Relaxed structures: Fm-3m GdSb(100) on I4/mmm Y2BiO2(001)

4 cells of GdSb(100) on 5 of Y2BiO2(001), with [01-1] along [2-10]; the film is strained by −2.1% and −2.1% in the plane and +0.7% along its normal. The learned potential PET-MAD placed the film on the substrate, for up to three pairs of terminations. DFT then relaxed up to 6 Å on each side of the interface, with the rest of the substrate held and the rest of the film rigid, and the same atoms of each slab alone.

The interface (10 Bi, 16 Gd, 20 O, 16 Sb and 20 Y atoms), relaxed in r2SCAN+rVV10:
82
Lattice="3.8552 7.7103 0 -7.7103 3.8552 0 0 0 38.4" pbc="T T F"
Bi -3.863 3.854 7.346
Bi -0.008 3.854 7.346
Bi -3.863 7.71 7.346
Bi -0.008 7.71 7.346
Bi 3.848 7.71 7.346
Y -1.938 1.928 9.81
Y -5.793 5.783 9.81
Y -1.938 5.783 9.81
Y 1.917 5.783 9.81
Y -1.938 9.638 9.81
O -0.008 1.929 10.929
O -5.791 3.856 10.929
O -1.936 3.856 10.929
O 1.919 3.856 10.929
O -3.864 5.784 10.929
O -0.009 5.784 10.929
O -1.936 7.711 10.929
O 1.919 7.711 10.929
O -3.864 9.639 10.929
O -0.008 9.639 10.929
Y -3.866 3.858 12.016
Y -0.01 3.858 12.016
Y -3.866 7.713 12.016
Y -0.01 7.713 12.016
Y 3.845 7.713 12.016
Bi -1.928 1.928 14.226
Bi -5.783 5.783 14.226
Bi -1.928 5.783 14.226
Bi 1.928 5.783 14.226
Bi -1.928 9.638 14.226
Y 0 7.714 16.345
Y 0.01 0.022 16.372
Y 0.019 3.848 16.372
Y -3.874 3.869 16.371
Y -3.865 7.695 16.371
O -1.928 3.859 17.502
O 0.022 5.782 17.512
O -1.931 7.692 17.511
O 1.932 7.736 17.513
O -3.855 9.641 17.502
O -0.022 9.645 17.512
O -0.011 1.938 17.57
O -5.79 3.848 17.57
O 1.935 3.87 17.57
O -3.844 5.779 17.569
Y -1.979 1.957 18.55
Y -1.877 5.762 18.55
Y 1.953 5.838 18.55
Y -5.782 5.786 18.57
Y -1.952 9.59 18.55
Sb -0.003 7.722 20.925
Sb -1.93 3.866 21.329
Sb -3.857 9.65 21.329
Sb -5.786 5.795 21.654
Gd -0.955 0.956 21.918
Gd -4.803 2.915 21.917
Gd 0.942 4.82 21.918
Gd -2.905 6.777 21.917
Gd -1.931 3.868 24.78
Gd -5.786 5.795 24.814
Gd -0.003 7.723 24.832
Gd -3.858 9.651 24.78
Sb -0.975 0.972 24.863
Sb -4.818 2.896 24.862
Sb 0.956 4.839 24.863
Sb -2.887 6.764 24.862
Sb -1.931 3.867 27.887
Sb -5.786 5.795 27.887
Sb -0.004 7.723 27.887
Sb -3.859 9.65 27.887
Gd -0.966 0.973 27.973
Gd -4.821 2.901 27.973
Gd 0.962 4.829 27.973
Gd -2.893 6.756 27.973
Gd -1.932 3.866 30.883
Gd -5.787 5.794 30.883
Gd -0.005 7.722 30.883
Gd -3.86 9.649 30.883
Sb -0.968 0.976 31.156
Sb -4.823 2.903 31.156
Sb 0.959 4.831 31.156
Sb -2.896 6.759 31.156

The strained slab of Fm-3m GdSb(100) alone (16 Gd and 16 Sb atoms), relaxed in r2SCAN+rVV10:
32
Lattice="3.8552 7.7103 0 -7.7103 3.8552 0 0 0 23.04" pbc="T T F"
Sb -1.934 3.862 6.701
Sb -5.789 5.79 6.701
Sb -0.006 7.717 6.701
Sb -3.861 9.645 6.701
Gd -0.97 0.971 6.938
Gd -4.825 2.898 6.938
Gd 0.958 4.826 6.938
Gd -2.898 6.753 6.938
Gd -1.934 3.862 9.893
Gd -5.789 5.789 9.893
Gd -0.006 7.717 9.893
Gd -3.861 9.645 9.893
Sb -0.97 0.97 9.988
Sb -4.825 2.898 9.988
Sb 0.958 4.825 9.988
Sb -2.897 6.753 9.988
Sb -1.934 3.862 13.025
Sb -5.789 5.79 13.025
Sb -0.006 7.717 13.025
Sb -3.862 9.645 13.025
Gd -0.968 0.968 13.112
Gd -4.824 2.896 13.112
Gd 0.959 4.823 13.112
Gd -2.896 6.751 13.112
Gd -1.935 3.861 16.022
Gd -5.79 5.789 16.022
Gd -0.007 7.716 16.022
Gd -3.862 9.644 16.022
Sb -0.971 0.971 16.295
Sb -4.826 2.898 16.295
Sb 0.957 4.826 16.295
Sb -2.898 6.753 16.295

The interface (10 Bi, 16 Gd, 20 O, 16 Sb and 20 Y atoms), relaxed in r2SCAN+rVV10:
82
Lattice="3.8552 7.7103 0 -7.7103 3.8552 0 0 0 38.4" pbc="T T F"
Y -1.931 1.931 7.508
Y -5.786 5.787 7.508
Y -1.931 5.787 7.508
Y 1.924 5.787 7.508
Y -1.931 9.642 7.508
O -3.859 1.931 8.477
O -0.004 1.931 8.477
O -5.785 3.858 8.48
O -1.929 3.858 8.48
O 1.926 3.858 8.48
O -3.859 5.787 8.477
O -0.004 5.787 8.477
O -1.929 7.713 8.48
O 1.926 7.713 8.48
O -3.859 9.642 8.477
Y -3.86 3.856 9.704
Y -0.005 3.856 9.704
Y -3.86 7.712 9.704
Y -0.005 7.712 9.704
Y 3.85 7.712 9.704
Bi -1.928 1.928 11.766
Bi -5.783 5.783 11.766
Bi -1.928 5.783 11.766
Bi 1.928 5.783 11.766
Bi -1.928 9.638 11.766
Y -3.865 3.89 13.964
Y 0.033 3.869 13.959
Y -3.852 7.714 14.022
Y -0.031 7.708 13.965
Y -3.846 11.537 13.962
O -3.874 1.944 15.012
O 0.019 1.921 15.001
O -1.915 3.879 15.003
O 1.917 7.697 15.007
O -5.784 3.858 15.077
O -3.857 5.794 15.13
O 0.002 5.787 15.073
O -5.775 7.717 15.123
O -1.932 7.713 15.134
O -3.851 9.635 15.128
Y -1.924 1.936 16.066
Y -1.9 5.75 16.198
Y -5.82 5.765 16.194
Y 1.905 5.821 16.196
Y -1.894 9.666 16.203
Bi -3.871 7.693 18.41
Bi -0.285 0.189 18.469
Bi -0.168 3.587 18.461
Bi -3.573 3.7 18.474
Bi 0.198 7.98 18.482
Sb -3.884 7.808 21.324
Sb -5.82 3.945 21.439
Gd -2.925 4.853 21.447
Sb -0.046 5.858 21.442
Gd 2.833 6.894 21.449
Gd -0.933 8.776 21.431
Gd 0.881 2.969 21.463
Sb -1.955 2.018 21.596
Gd -1.961 2.012 24.615
Sb 0.94 2.981 24.607
Gd -5.816 3.938 24.559
Sb -2.929 4.912 24.599
Gd -0.033 5.869 24.562
Sb 2.865 6.819 24.6
Gd -3.888 7.792 24.597
Sb -1.007 8.753 24.59
Sb -1.96 2.012 27.672
Sb -5.815 3.94 27.672
Sb -0.032 5.867 27.672
Sb -3.888 7.795 27.672
Gd 0.933 2.973 27.759
Gd -2.922 4.901 27.759
Gd 2.861 6.828 27.759
Gd -0.994 8.756 27.759
Gd -1.961 2.011 30.669
Gd -5.816 3.939 30.669
Gd -0.033 5.866 30.669
Gd -3.888 7.794 30.669
Sb 0.931 2.976 30.942
Sb -2.924 4.903 30.942
Sb 2.858 6.831 30.942
Sb -0.997 8.758 30.942
